Relaxed point defects in LaPN2 (C2/c)

Each is one defect in a periodic cell, named by the atoms that it adds and removes. Nearby atoms may have rearranged, and its site needn't be the most stable one. Unless it was free, the lattice is the bulk crystal's, which may come from another functional.

One N vacancy (La12N23P12, charge +3), loosely relaxed in r2SCAN:
47
Lattice="6.5829 3.1825 -6.2695 -3.9376 6.3649 -6.2764 3.9376 6.3649 6.2764" pbc="T T T"
N 0.729 8.265 -10.265
N 4.952 7.83 -8.488
P 3.631 8.547 -7.961
La 3.841 5.41 -7.813
La 0.304 8.458 -7.819
La 3.988 11.808 -7.798
N 2.614 7.628 -7.154
N -0.083 8.227 -5.396
N 6.984 8.175 -5.381
N 3.439 11.338 -5.43
N 6.981 14.563 -5.378
N 3.519 5.02 -5.303
La 5.859 4.107 -4.819
P 2.294 4.164 -4.725
La 2.318 7.301 -4.669
P -1.217 7.365 -4.669
P 2.289 10.513 -4.689
La 5.815 10.492 -4.694
P 5.767 13.738 -4.741
P 5.849 7.339 -4.624
N 1.154 5.014 -3.993
N -2.393 8.22 -3.998
N 4.654 8.178 -3.979
N 1.12 11.386 -4.037
N 1.958 1.301 -2.223
N 1.98 7.661 -2.174
N 8.945 7.696 -2.22
N 5.45 10.914 -2.235
P 4.364 5.489 -1.829
P 0.814 2.191 -1.559
La 0.665 5.436 -1.582
La 0.787 11.763 -1.565
P 4.289 11.768 -1.563
P 0.812 8.535 -1.527
P 7.761 8.507 -1.519
La 4.258 8.695 -1.546
N 3.452 4.595 -0.983
N 6.538 7.623 -0.97
N -0.386 1.38 -0.888
N -0.409 7.704 -0.907
N 3.133 10.938 -0.858
N 3.891 8.172 0.875
P 2.703 7.346 1.538
La 2.735 4.127 1.622
La 6.225 7.296 1.553
La 2.727 10.508 1.58
N 1.566 8.196 2.269

One N vacancy (La12N23P12, charge +1, atomic moments summing to 1 μB), relaxed in r2SCAN:
47
Lattice="6.5829 3.1825 -6.2695 -3.9376 6.3649 -6.2764 3.9376 6.3649 6.2764" pbc="T T T"
N 0.733 8.272 -10.235
N 4.982 7.778 -8.492
P 3.735 8.587 -7.908
La 3.829 5.44 -7.847
La 0.27 8.47 -7.783
La 3.911 11.849 -7.782
N 2.637 7.701 -7.162
N 3.463 5.015 -5.409
N 6.992 8.177 -5.395
N 3.486 11.386 -5.376
N 6.976 14.596 -5.366
N -0.097 8.18 -5.339
La 5.791 4.145 -4.787
P 2.3 4.166 -4.716
La 2.322 7.303 -4.688
P 5.814 7.357 -4.691
P 2.286 10.536 -4.746
La 5.824 10.502 -4.701
P 5.801 13.759 -4.679
P -1.26 7.351 -4.623
N 1.142 5.029 -4.031
N -2.437 8.235 -3.984
N 4.651 8.238 -4.041
N 1.146 11.395 -4.03
N 1.932 1.308 -2.215
N 1.957 7.682 -2.207
N 8.976 7.708 -2.226
N 5.449 10.862 -2.238
P 4.449 5.228 -1.734
P 0.755 2.187 -1.589
La 0.758 5.411 -1.585
P 0.788 8.553 -1.557
La 4.291 8.587 -1.563
P 7.812 8.586 -1.565
P 4.28 11.705 -1.56
La 0.785 11.76 -1.564
N 3.244 4.5 -0.957
N -0.405 1.355 -0.871
N -0.417 7.717 -0.914
N 6.64 7.738 -0.889
N 3.116 10.854 -0.884
N 3.923 8.182 0.892
P 2.724 7.353 1.538
La 2.748 4.133 1.587
La 6.244 7.316 1.571
La 2.743 10.509 1.574
N 1.581 8.226 2.236

One N vacancy (La12N23P12, charge -1), loosely relaxed in r2SCAN:
47
Lattice="6.5829 3.1825 -6.2695 -3.9376 6.3649 -6.2764 3.9376 6.3649 6.2764" pbc="T T T"
N 0.736 8.303 -10.242
N 5.001 7.748 -8.505
La 3.819 5.441 -7.858
La 0.262 8.563 -7.776
P 3.814 8.582 -7.825
La 3.736 11.847 -7.796
N 2.65 7.681 -7.192
N 3.462 5.058 -5.379
N 6.969 8.171 -5.383
N 3.563 11.44 -5.355
N 6.965 14.582 -5.388
N -0.107 8.125 -5.32
P 2.126 10.661 -5.163
La 5.783 4.154 -4.772
P 2.309 4.206 -4.674
P 5.791 7.348 -4.686
La 2.282 7.368 -4.728
La 5.749 10.509 -4.731
P -1.291 7.308 -4.638
P 5.833 13.768 -4.61
N 4.609 8.231 -4.058
N 1.174 11.419 -4.054
N 1.123 5.072 -4.047
N -2.453 8.196 -3.995
N 1.924 1.308 -2.217
N 1.969 7.697 -2.228
N 8.973 7.707 -2.239
N 5.454 10.801 -2.216
P 0.733 2.191 -1.625
La 0.879 5.395 -1.563
La 4.321 8.475 -1.551
P 0.754 8.556 -1.633
P 7.863 8.625 -1.556
La 0.803 11.744 -1.624
P 4.263 11.655 -1.585
P 4.7 5.116 -1.289
N -0.406 1.367 -0.864
N 3.179 4.458 -0.911
N -0.41 7.726 -0.928
N 3.105 10.806 -0.891
N 6.686 7.824 -0.84
N 3.919 8.204 0.924
La 2.77 4.126 1.543
P 2.714 7.354 1.538
La 6.265 7.295 1.589
La 2.744 10.497 1.578
N 1.565 8.219 2.236

One N vacancy (La12N23P12, charge +2, atomic moments summing to 0.5 μB), relaxed in r2SCAN:
47
Lattice="6.5829 3.1825 -6.2695 -3.9376 6.3649 -6.2764 3.9376 6.3649 6.2764" pbc="T T T"
N 0.736 8.28 -10.25
N 4.98 7.785 -8.493
P 3.707 8.566 -7.93
La 3.845 5.427 -7.833
La 0.309 8.462 -7.802
La 3.966 11.807 -7.793
N 2.641 7.668 -7.158
N -0.085 8.208 -5.369
N 6.979 8.19 -5.388
N 3.455 11.368 -5.405
N 6.979 14.583 -5.386
N 3.511 5.029 -5.327
La 5.848 4.134 -4.811
P 2.302 4.168 -4.726
La 2.322 7.313 -4.674
P 5.826 7.352 -4.66
P 2.279 10.524 -4.724
La 5.82 10.5 -4.677
P 5.79 13.757 -4.707
P -1.225 7.353 -4.644
N 1.156 5.012 -4.001
N -2.403 8.223 -3.989
N 4.647 8.218 -4.018
N 1.119 11.391 -4.047
N 1.954 1.307 -2.225
N 1.952 7.674 -2.196
N 8.947 7.688 -2.218
N 5.458 10.886 -2.22
P 4.369 5.36 -1.825
La 0.682 5.439 -1.577
La 4.261 8.645 -1.556
P 4.286 11.738 -1.555
La 0.787 11.764 -1.579
P 0.819 2.193 -1.539
P 7.769 8.515 -1.521
P 0.802 8.553 -1.531
N 3.338 4.563 -0.985
N -0.39 1.371 -0.896
N 6.557 7.634 -0.949
N -0.412 7.718 -0.898
N 3.114 10.894 -0.883
N 3.903 8.174 0.884
P 2.711 7.344 1.545
La 2.72 4.129 1.614
La 6.223 7.311 1.562
La 2.739 10.498 1.571
N 1.575 8.212 2.261

One La vacancy (La11N24P12, charge -3), loosely relaxed in r2SCAN:
47
Lattice="6.5829 3.1825 -6.2695 -3.9376 6.3649 -6.2764 3.9376 6.3649 6.2764" pbc="T T T"
N 5.011 7.751 -8.541
La 0.439 8.67 -7.937
La 3.895 5.423 -7.785
P 3.915 8.612 -7.772
La 3.869 11.782 -7.823
N 2.702 7.779 -7.173
N 3.161 5.062 -5.557
N 0.022 8.208 -5.468
N 7.001 14.364 -5.452
N 7.002 8.134 -5.313
N 3.498 11.357 -5.309
P 5.643 7.345 -4.997
P -1.198 7.418 -4.778
P 5.791 13.61 -4.767
La 2.266 7.295 -4.736
La 5.849 10.488 -4.658
P 2.243 4.17 -4.649
P 2.339 10.531 -4.598
N 4.662 8.146 -4.014
N 1.138 11.41 -4.016
N 4.636 14.37 -4.007
N 1.061 4.997 -3.934
N -2.12 8.319 -3.867
N 5.411 10.879 -2.256
N 2.072 1.367 -2.238
N 1.96 7.683 -2.24
N 8.942 7.753 -2.196
N 5.553 4.561 -1.802
P 0.825 2.191 -1.662
La 0.788 5.394 -1.553
P 0.758 8.54 -1.625
La 4.262 8.604 -1.573
P 7.711 8.597 -1.645
P 4.306 11.749 -1.503
La 0.701 11.821 -1.504
N -0.461 1.312 -1.418
P 4.298 5.427 -1.419
N 3.048 4.588 -0.864
N 6.607 7.747 -0.869
N 3.093 10.894 -0.906
N -0.323 7.679 -0.832
N 3.907 8.249 0.897
La 2.76 4.147 1.596
La 6.294 7.311 1.597
P 2.745 7.392 1.582
La 2.679 10.533 1.57
N 1.547 8.238 2.2

One La vacancy (La11N24P12, charge -2, atomic moments summing to 0.6 μB), loosely relaxed in r2SCAN:
47
Lattice="6.5829 3.1825 -6.2695 -3.9376 6.3649 -6.2764 3.9376 6.3649 6.2764" pbc="T T T"
N 5.006 7.738 -8.545
La 3.897 5.412 -7.774
P 3.907 8.59 -7.772
La 0.4 8.674 -7.849
La 3.856 11.76 -7.841
N 2.685 7.763 -7.183
N 3.161 5.053 -5.553
N 0.02 8.192 -5.451
N 7.048 14.403 -5.45
N 6.984 8.156 -5.317
N 3.54 11.381 -5.288
P 5.633 7.355 -4.989
P -1.198 7.4 -4.759
La 2.274 7.285 -4.746
La 5.849 10.445 -4.661
P 2.344 10.538 -4.662
P 5.83 13.769 -4.737
P 2.263 4.165 -4.629
N 4.646 8.167 -4.017
N 1.144 11.399 -4.048
N 4.619 14.384 -3.997
N 1.061 4.979 -3.93
N -2.138 8.305 -3.878
N 2.069 1.35 -2.264
N 5.418 10.9 -2.275
N 1.946 7.693 -2.246
N 8.959 7.735 -2.188
N 5.537 4.54 -1.778
P 0.822 2.174 -1.676
P 0.768 8.56 -1.601
La 4.265 8.6 -1.587
P 7.723 8.581 -1.649
La 0.735 11.818 -1.591
La 0.774 5.411 -1.535
P 4.298 11.749 -1.525
P 4.288 5.416 -1.398
N 6.619 7.74 -0.863
N 3.105 10.884 -0.905
N 3.034 4.585 -0.837
N -0.331 7.724 -0.808
N 3.917 8.239 0.914
La 2.725 4.138 1.596
La 6.248 7.293 1.575
P 2.737 7.398 1.593
La 2.756 10.512 1.576
N 1.527 8.253 2.178
N 3.478 7.654 4.838

One P vacancy (La12N24P11, charge -3), loosely relaxed in r2SCAN:
47
Lattice="6.5829 3.1825 -6.2695 -3.9376 6.3649 -6.2764 3.9376 6.3649 6.2764" pbc="T T T"
N 5.016 7.661 -8.503
La 3.814 5.397 -7.841
P 3.858 8.515 -7.816
La 0.346 8.588 -7.809
La 3.865 11.763 -7.833
N 2.653 7.658 -7.215
N -0.107 8.172 -5.433
N 3.458 11.443 -5.444
N 6.979 14.542 -5.37
N 3.574 5.033 -5.327
P 2.275 10.531 -4.872
P 2.34 4.172 -4.769
La 5.826 4.053 -4.716
P -1.235 7.367 -4.665
La 2.439 7.423 -4.652
La 5.811 10.204 -4.702
P 5.812 13.665 -4.702
N 1.155 4.978 -4.097
N -2.454 8.235 -4.092
N 1.226 11.354 -3.977
N 4.645 14.544 -4.039
N 4.257 8.57 -3.923
N 5.509 4.51 -2.317
N 1.926 1.348 -2.232
N 1.899 7.691 -2.162
N 8.969 7.653 -2.188
N 5.478 10.897 -2.127
P 4.312 5.361 -1.686
P 7.775 8.524 -1.589
La 4.248 8.6 -1.64
La 0.768 11.755 -1.607
P 4.262 11.754 -1.573
P 0.792 2.194 -1.497
La 0.781 5.427 -1.483
P 0.743 8.551 -1.498
N 3.179 4.493 -0.999
N -0.399 1.335 -0.872
N -0.492 7.719 -0.946
N 6.613 7.691 -0.887
N 3.084 10.933 -0.877
N 0.808 5.399 0.789
N 3.873 8.149 0.946
La 2.604 4.247 1.511
La 6.223 7.291 1.555
La 2.766 10.463 1.573
P 2.776 7.343 1.796
N 1.566 8.258 2.319

One interstitial N atom (La12N25P12, charge +1), loosely relaxed in r2SCAN:
49
Lattice="6.5829 3.1825 -6.2695 -3.9376 6.3649 -6.2764 3.9376 6.3649 6.2764" pbc="T T T"
N 5.091 7.649 -8.516
La 3.793 5.399 -7.848
P 3.97 8.527 -7.792
La 0.375 8.644 -7.768
La 3.892 11.783 -7.826
N 2.729 7.718 -7.177
N 6.031 4.458 -7.094
N 6.7 7.537 -5.828
N 3.509 5.042 -5.352
N 6.929 14.493 -5.358
N 0.014 8.183 -5.341
N 3.492 11.456 -5.319
P 2.288 4.211 -4.757
P -1.174 7.311 -4.707
La 2.354 7.369 -4.734
La 5.783 10.513 -4.703
P 2.317 10.595 -4.673
La 5.803 3.999 -4.618
P 5.735 7.054 -4.586
P 5.767 13.656 -4.648
N 1.14 5.073 -4.061
N 4.815 8.235 -4.087
N -2.319 8.148 -3.988
N 1.143 11.439 -3.986
N 4.612 14.533 -3.962
N 8.917 7.725 -2.262
N 1.991 7.817 -2.28
N 5.379 10.908 -2.256
N 5.578 4.468 -2.202
N 1.86 1.629 -2.045
P 4.41 5.44 -1.69
La 0.898 5.535 -1.672
P 0.791 8.625 -1.597
P 7.72 8.552 -1.601
P 4.208 11.762 -1.578
La 4.303 8.615 -1.547
La 0.702 11.762 -1.546
P 0.716 2.136 -1.112
N 3.057 10.893 -0.894
N 3.325 4.717 -0.803
N -0.288 7.715 -0.847
N 6.62 7.69 -0.825
N 0.991 3.472 -0.253
N 3.86 8.142 0.9
La 2.789 4.082 1.532
P 2.601 7.338 1.465
La 6.204 7.374 1.621
La 2.722 10.483 1.578
N 1.518 8.214 2.239

One interstitial N atom (La12N25P12, charge -1), loosely relaxed in r2SCAN:
49
Lattice="6.5829 3.1825 -6.2695 -3.9376 6.3649 -6.2764 3.9376 6.3649 6.2764" pbc="T T T"
N 5.068 7.667 -8.433
La 3.861 5.389 -7.811
P 3.839 8.514 -7.845
La 0.17 8.716 -7.788
La 3.834 11.725 -7.841
N 2.667 7.68 -7.158
N 3.466 4.955 -5.368
N -0.026 8.167 -5.359
N 3.426 11.355 -5.388
N 6.95 14.563 -5.322
N 6.957 8.42 -5.219
P 2.25 10.46 -4.771
P 2.304 4.11 -4.672
La 5.832 4.129 -4.695
La 2.306 7.277 -4.7
P 5.753 7.509 -4.714
La 5.781 10.588 -4.652
P 5.744 13.751 -4.66
P -1.171 7.325 -4.642
N 1.158 4.969 -3.971
N -2.377 8.157 -4.022
N 4.564 8.333 -4.033
N 1.106 11.269 -4.023
N 4.587 14.616 -3.989
N 5.5 4.534 -2.296
N 8.891 7.626 -2.221
N 1.905 7.707 -2.238
N 5.418 10.937 -2.174
P 4.372 5.556 -1.791
P 7.705 8.495 -1.605
La 0.694 11.624 -1.604
La 0.831 5.404 -1.494
P 0.751 8.529 -1.516
La 4.224 8.635 -1.549
P 4.263 11.792 -1.475
P 0.976 1.903 -1.357
N -0.406 1.274 -0.939
N -0.431 7.685 -0.868
N 6.536 7.667 -0.898
N 3.079 10.914 -0.856
N 1.624 3.201 -0.807
N 3.463 5.018 -0.633
N 3.875 8.241 0.924
La 2.642 4.119 1.487
La 6.187 7.22 1.568
La 2.723 10.513 1.611
P 2.748 7.397 1.68
N 1.542 8.267 2.273
N 5.857 7.398 3.993

One interstitial N atom (La12N25P12, charge -3), relaxed in r2SCAN:
49
Lattice="6.5829 3.1825 -6.2695 -3.9376 6.3649 -6.2764 3.9376 6.3649 6.2764" pbc="T T T"
N 4.964 7.724 -8.547
La 3.926 5.39 -7.839
La 0.153 8.579 -7.786
P 3.841 8.563 -7.775
La 3.887 11.732 -7.806
N 2.638 7.71 -7.178
N 3.506 4.994 -5.36
N 6.986 8.263 -5.36
N 6.936 14.526 -5.395
N 0.114 8.218 -5.29
N 3.493 11.359 -5.3
P -1.366 7.472 -5.076
La 6.034 4.177 -4.754
P 2.321 4.161 -4.701
La 2.255 7.32 -4.718
P 5.834 7.357 -4.73
La 5.829 10.502 -4.662
P 5.755 13.713 -4.696
P 2.334 10.506 -4.615
N 1.13 5.016 -4.056
N 1.09 11.355 -4.099
N 4.669 8.174 -4.01
N 4.619 14.582 -4.008
N -2.139 8.011 -3.696
N 5.461 4.495 -2.233
N 1.956 7.627 -2.214
N 8.918 7.671 -2.229
N 5.428 10.91 -2.215
P 7.706 8.552 -1.688
La 0.755 5.339 -1.56
P 4.324 5.383 -1.567
P 0.766 8.503 -1.607
La 4.249 8.586 -1.576
La 0.695 11.795 -1.644
P 4.254 11.731 -1.511
P 0.813 2.085 -1.321
N -0.547 1.139 -1.017
N 3.103 4.579 -0.931
N 6.584 7.747 -0.897
N 3.064 10.828 -0.94
N -0.334 7.682 -0.802
N 1.595 2.1 0.151
N 3.871 8.232 0.863
La 2.689 10.594 1.526
La 2.706 4.015 1.567
La 6.212 7.304 1.598
P 2.736 7.395 1.609
N 1.547 8.276 2.209
N 5.763 7.62 3.901

One interstitial N atom (La12N25P12, charge -2, atomic moments summing to 0.6 μB), loosely relaxed in r2SCAN:
49
Lattice="6.5829 3.1825 -6.2695 -3.9376 6.3649 -6.2764 3.9376 6.3649 6.2764" pbc="T T T"
N 5.023 7.688 -8.501
La 3.866 5.379 -7.851
P 3.877 8.538 -7.775
La 0.254 8.603 -7.826
La 3.89 11.732 -7.804
N 2.653 7.697 -7.2
N 3.503 5.008 -5.357
N 6.969 8.257 -5.367
N 6.935 14.534 -5.415
N 0.1 8.217 -5.346
N 3.481 11.377 -5.302
P -1.359 7.474 -5.071
P 2.325 4.172 -4.684
La 6.004 4.193 -4.74
La 2.254 7.327 -4.716
P 5.831 7.372 -4.685
La 5.815 10.504 -4.671
P 5.759 13.715 -4.71
P 2.319 10.513 -4.636
N 1.09 11.365 -4.082
N 1.127 5.022 -4.041
N 4.647 8.198 -4.012
N 4.618 14.59 -4.035
N -2.092 7.994 -3.678
N 5.468 4.5 -2.238
N 1.947 7.645 -2.219
N 8.913 7.666 -2.227
N 5.422 10.893 -2.213
P 7.703 8.545 -1.676
La 0.771 5.398 -1.553
P 4.316 5.382 -1.578
P 0.761 8.52 -1.605
La 4.252 8.581 -1.567
La 0.682 11.714 -1.646
P 4.234 11.728 -1.553
P 0.861 1.953 -1.266
N -0.561 1.171 -1.084
N 3.102 4.566 -0.941
N 6.581 7.738 -0.885
N 3.054 10.837 -0.948
N -0.33 7.686 -0.804
N 1.495 2.113 0.221
N 3.879 8.242 0.882
La 2.7 10.597 1.538
La 2.703 4.026 1.557
La 6.215 7.309 1.57
P 2.72 7.405 1.595
N 1.535 8.285 2.204
N 5.813 7.623 3.956

One interstitial La atom (La13N24P12, charge +3), loosely relaxed in r2SCAN:
49
Lattice="6.5829 3.1825 -6.2695 -3.9376 6.3649 -6.2764 3.9376 6.3649 6.2764" pbc="T T T"
N 5.036 7.7 -8.432
La 0.396 8.509 -7.881
La 3.725 5.415 -7.802
P 3.851 8.554 -7.796
La 3.803 11.773 -7.821
N 2.644 7.709 -7.17
N 7.054 8.188 -5.425
N -0.178 8.251 -5.377
N 3.54 11.388 -5.397
N 3.467 5.029 -5.349
N 7.059 14.624 -5.262
P 2.241 4.176 -4.776
P 5.811 7.39 -4.786
La 2.338 7.342 -4.711
P 2.432 10.53 -4.656
La 5.882 10.535 -4.713
P 5.895 13.714 -4.654
La 5.62 4.04 -4.612
P -1.047 7.431 -4.309
N 4.667 8.199 -4.068
N 4.651 14.536 -4.051
N 1.158 5.05 -4.008
N -2.449 8.179 -4.041
N 1.334 11.417 -3.891
N 1.831 1.527 -2.317
N 1.881 7.861 -2.31
N 5.317 4.467 -2.218
N 5.428 10.872 -2.246
N 9.039 7.715 -2.14
La 0.662 5.726 -1.722
P 4.098 5.272 -1.571
La 4.27 8.581 -1.569
P 4.237 11.721 -1.618
P 7.82 8.557 -1.519
P 0.793 8.721 -1.516
La 0.891 11.767 -1.39
N -0.456 1.369 -1.024
N 6.619 7.672 -0.952
N 2.951 4.363 -0.897
N -0.408 7.863 -0.905
N 3.17 10.903 -0.766
La 1.303 2.758 -0.007
N 3.86 8.04 0.783
La 6.325 7.301 1.49
La 2.796 10.415 1.653
La 3.08 4.426 1.843
P 2.952 7.475 1.96
N 1.544 8.175 2.234
P 4.181 8.169 3.846

One interstitial P atom (La12N24P13, charge +3), loosely relaxed in r2SCAN:
49
Lattice="6.5829 3.1825 -6.2695 -3.9376 6.3649 -6.2764 3.9376 6.3649 6.2764" pbc="T T T"
N 5.024 7.752 -8.477
La 3.814 5.514 -7.813
La 0.326 8.554 -7.797
P 3.849 8.626 -7.848
La 3.817 11.792 -7.8
N 2.681 7.782 -7.15
N 6.807 7.422 -5.548
N 3.524 11.438 -5.427
N 3.478 5.108 -5.342
N 0.046 8.255 -5.28
N 6.962 14.552 -5.326
P 2.269 4.283 -4.694
P -1.158 7.426 -4.718
La 2.371 7.394 -4.684
La 5.814 10.561 -4.667
P 5.831 13.646 -4.653
La 5.554 3.914 -4.607
P 2.443 10.572 -4.635
P 5.705 7.125 -4.33
N 1.109 5.179 -4.07
N 4.767 8.324 -4.017
N 1.243 11.407 -3.994
N 4.623 14.439 -3.958
N 8.946 7.678 -2.324
N 5.461 4.402 -2.204
N 1.952 7.759 -2.225
N 5.44 10.901 -2.212
P 0.851 2.307 -1.972
La 0.794 5.515 -1.663
P 4.309 5.367 -1.638
P 7.896 8.548 -1.478
P 0.778 8.592 -1.533
La 4.283 8.632 -1.5
La 0.846 11.756 -1.48
P 4.318 11.752 -1.455
N 3.144 4.601 -0.863
N -0.383 7.712 -0.859
N 6.651 7.732 -0.902
N 3.111 10.917 -0.815
N -0.336 1.773 -0.659
P 0.733 2.757 0.142
N 3.889 8.162 0.915
N 1.367 1.902 1.427
P 2.653 7.36 1.509
La 3.012 4.278 1.58
La 6.243 7.326 1.56
La 2.763 10.464 1.655
N 1.566 8.21 2.301
N 5.888 7.555 4.034

One interstitial P atom (La12N24P13, charge +2, atomic moments summing to 0.5 μB), loosely relaxed in r2SCAN:
49
Lattice="6.5829 3.1825 -6.2695 -3.9376 6.3649 -6.2764 3.9376 6.3649 6.2764" pbc="T T T"
N 5.02 7.749 -8.489
La 3.821 11.808 -7.856
La 3.818 5.509 -7.819
La 0.323 8.546 -7.761
P 3.859 8.628 -7.841
N 2.69 7.779 -7.152
N 6.805 7.462 -5.577
N 3.503 11.433 -5.455
N 3.433 5.054 -5.395
N 0.047 8.26 -5.289
N 6.952 14.541 -5.326
P 2.257 4.243 -4.681
P -1.182 7.402 -4.75
La 2.384 7.389 -4.689
La 5.788 10.541 -4.682
P 2.43 10.557 -4.657
P 5.823 13.63 -4.653
La 5.556 3.935 -4.621
P 5.726 7.109 -4.308
N 1.116 5.165 -4.051
N 4.779 8.327 -3.986
N 1.251 11.397 -3.979
N 4.625 14.436 -3.96
N 8.974 7.711 -2.3
N 5.461 4.395 -2.206
N 1.959 7.755 -2.217
N 5.441 10.914 -2.216
P 0.841 2.307 -1.948
La 0.794 5.512 -1.652
P 4.31 5.366 -1.65
P 0.779 8.595 -1.544
La 4.304 8.626 -1.51
P 7.904 8.573 -1.474
P 4.312 11.749 -1.458
La 0.854 11.763 -1.477
N 3.152 4.611 -0.856
N -0.372 7.718 -0.855
N 6.673 7.74 -0.89
N 3.115 10.888 -0.837
N -0.327 1.765 -0.635
P 0.724 2.788 0.163
N 3.887 8.156 0.919
N 1.376 1.994 1.5
P 2.64 7.359 1.501
La 3.003 4.253 1.595
La 6.245 7.31 1.554
La 2.763 10.488 1.65
N 1.552 8.215 2.287
N 5.887 7.567 4.042

N in place of one La atom (La11N25P12, charge +2), loosely relaxed in r2SCAN:
48
Lattice="6.5829 3.1825 -6.2695 -3.9376 6.3649 -6.2764 3.9376 6.3649 6.2764" pbc="T T T"
N 5.072 7.712 -8.417
La 0.445 8.56 -7.978
La 3.845 5.354 -7.786
P 3.867 8.56 -7.802
La 3.985 11.765 -7.724
N 2.666 7.725 -7.165
N 3.231 5.123 -5.471
P -2.107 7.694 -5.324
N 7.037 7.876 -5.314
N -0.557 8.018 -5.327
N 3.53 11.295 -5.346
N 7.16 14.68 -5.31
P 5.842 13.924 -4.886
La 2.143 7.209 -4.739
P 2.322 10.482 -4.702
P 2.319 4.149 -4.635
La 5.841 10.357 -4.647
P 5.93 7.206 -4.446
N 7.729 5.338 -4.016
N 4.62 7.91 -4.012
N 1.189 11.358 -3.994
N 4.623 14.334 -4.025
N 1.088 4.894 -3.891
N 6.347 5.695 -3.818
N 5.649 4.924 -2.82
N 1.903 7.629 -2.256
N 8.973 7.626 -2.258
N 5.375 10.835 -2.299
N 2.09 1.353 -2.15
P 4.388 5.566 -1.928
P 7.737 8.485 -1.7
La 0.787 5.345 -1.541
P 0.765 8.466 -1.521
La 4.224 8.592 -1.547
La 0.741 11.645 -1.541
P 4.28 11.695 -1.517
P 0.924 1.809 -1.18
N 3.643 4.503 -1.015
N 6.624 7.667 -0.9
N -0.361 7.569 -0.824
N 3.093 10.867 -0.848
N 3.893 8.17 0.895
P 2.667 7.358 1.524
La 2.885 4.15 1.555
La 6.235 7.274 1.57
La 2.777 10.448 1.636
N 1.49 8.226 2.161
N 3.425 7.597 4.944

N in place of one La atom (La11N25P12, charge -2), loosely relaxed in r2SCAN:
48
Lattice="6.5829 3.1825 -6.2695 -3.9376 6.3649 -6.2764 3.9376 6.3649 6.2764" pbc="T T T"
N 1.951 8.818 -10.513
N 5 7.779 -8.55
La 0.486 8.748 -7.947
La 3.905 5.481 -7.761
P 3.897 8.656 -7.802
La 3.956 11.856 -7.763
N 2.699 7.813 -7.176
N 0.006 8.243 -5.571
N 3.148 5.109 -5.544
N 6.979 8.085 -5.334
P 5.596 13.289 -5.346
N 3.562 11.459 -5.182
N 6.726 14.574 -5.141
P 5.604 7.324 -5.014
La 2.241 7.348 -4.758
P -1.186 7.455 -4.823
P 2.245 4.214 -4.632
La 5.9 10.385 -4.598
P 2.358 10.605 -4.589
N 4.833 14.305 -4.195
N 0.997 5.003 -3.986
N 4.642 8.143 -4.019
N 1.134 11.456 -3.998
N -2.003 8.341 -3.81
N 2.087 1.396 -2.321
N 1.919 7.779 -2.27
N 8.934 7.861 -2.301
N 5.371 10.926 -2.233
P 7.668 8.663 -1.766
P 0.849 2.22 -1.717
N 5.617 4.641 -1.592
La 0.779 5.398 -1.564
La 4.232 8.665 -1.592
La 0.68 11.891 -1.581
P 0.762 8.519 -1.461
P 4.256 11.81 -1.516
N -0.427 1.343 -1.407
P 4.314 5.481 -1.342
N 3.045 4.598 -0.91
N 6.617 7.827 -0.907
N 3.033 10.969 -0.898
N -0.317 7.558 -0.799
N 3.931 8.314 0.914
La 2.736 4.167 1.547
P 2.734 7.446 1.533
La 6.219 7.362 1.54
La 2.69 10.581 1.591
N 1.569 8.29 2.207

N in place of one La atom (La11N25P12, charge -4), loosely relaxed in r2SCAN:
48
Lattice="6.5829 3.1825 -6.2695 -3.9376 6.3649 -6.2764 3.9376 6.3649 6.2764" pbc="T T T"
N 5.008 7.778 -8.506
La 3.757 5.444 -7.892
La 0.418 8.638 -7.947
La 3.81 11.843 -7.878
P 3.931 8.646 -7.717
N 2.683 7.819 -7.176
N 5.384 4.733 -6.364
N 2.636 5.117 -5.824
N 0.074 8.195 -5.495
N 3.433 11.38 -5.374
N 7.037 14.273 -5.443
N 6.976 8.182 -5.307
La 2.313 7.32 -4.752
P -1.129 7.382 -4.807
P 5.794 13.543 -4.785
P 2.13 4.189 -4.672
La 5.757 10.429 -4.745
P 2.31 10.547 -4.623
P 5.977 7.257 -4.437
N 4.631 8.071 -4.054
N 1.109 11.413 -4.023
N 4.667 14.313 -3.994
N 1.016 4.924 -3.786
N -1.955 8.244 -3.788
N 5.31 10.848 -2.379
N 2.013 1.316 -2.306
N 1.964 7.695 -2.223
N 8.974 7.849 -2.171
N 5.531 4.517 -1.822
P 0.742 8.558 -1.666
La 4.269 8.585 -1.587
P 7.741 8.695 -1.611
P 0.97 2.28 -1.518
La 0.778 5.41 -1.466
P 4.282 11.723 -1.531
La 0.788 11.756 -1.479
P 4.304 5.4 -1.395
N -0.21 1.295 -0.875
N -0.351 7.729 -0.865
N 6.624 7.821 -0.871
N 3.106 10.857 -0.87
N 3.063 4.582 -0.803
N 3.922 8.222 0.882
P 2.721 7.36 1.487
La 2.759 4.114 1.61
La 6.285 7.324 1.592
La 2.69 10.513 1.628
N 1.558 8.193 2.17

N in place of one La atom (La11N25P12, charge -6), loosely relaxed in r2SCAN:
48
Lattice="6.5829 3.1825 -6.2695 -3.9376 6.3649 -6.2764 3.9376 6.3649 6.2764" pbc="T T T"
N 5.064 7.735 -8.481
La 0.497 8.594 -7.889
La 3.791 11.879 -7.897
La 3.851 5.369 -7.766
P 3.97 8.613 -7.733
N 2.775 7.794 -7.089
N 3.321 5.262 -5.441
N 0.138 8.207 -5.397
N 6.966 8.364 -5.356
N 3.354 11.313 -5.356
N 7.111 14.092 -5.364
P 5.498 13.888 -5.21
P -1.082 7.382 -4.754
P 2.349 4.282 -4.673
La 2.378 7.394 -4.653
La 5.754 10.778 -4.738
P 2.251 10.575 -4.486
P 5.984 7.546 -4.402
N 4.655 8.354 -4.028
N 1.079 11.509 -3.951
N 1.172 5.052 -3.894
N -2.049 8.259 -3.881
N 4.793 14.054 -3.748
N 8.802 7.78 -2.351
N 5.402 10.924 -2.265
N 2.111 1.418 -2.236
N 2.019 7.768 -2.159
N 5.513 4.497 -1.871
P 0.879 2.276 -1.704
P 0.773 8.628 -1.638
N -0.448 1.46 -1.501
P 4.265 5.379 -1.503
La 0.795 5.487 -1.507
La 4.394 8.633 -1.5
P 4.3 11.777 -1.474
La 0.497 11.847 -1.382
P 7.813 8.589 -1.262
N 6.51 7.597 -0.897
N -0.34 7.761 -0.906
N 3.101 10.919 -0.872
N 3.041 4.596 -0.835
N 8.758 8.734 0.097
N 3.909 8.239 0.948
La 6.433 7.329 1.575
P 2.74 7.376 1.612
La 2.688 10.514 1.591
La 2.747 4.169 1.657
N 1.526 8.203 2.232
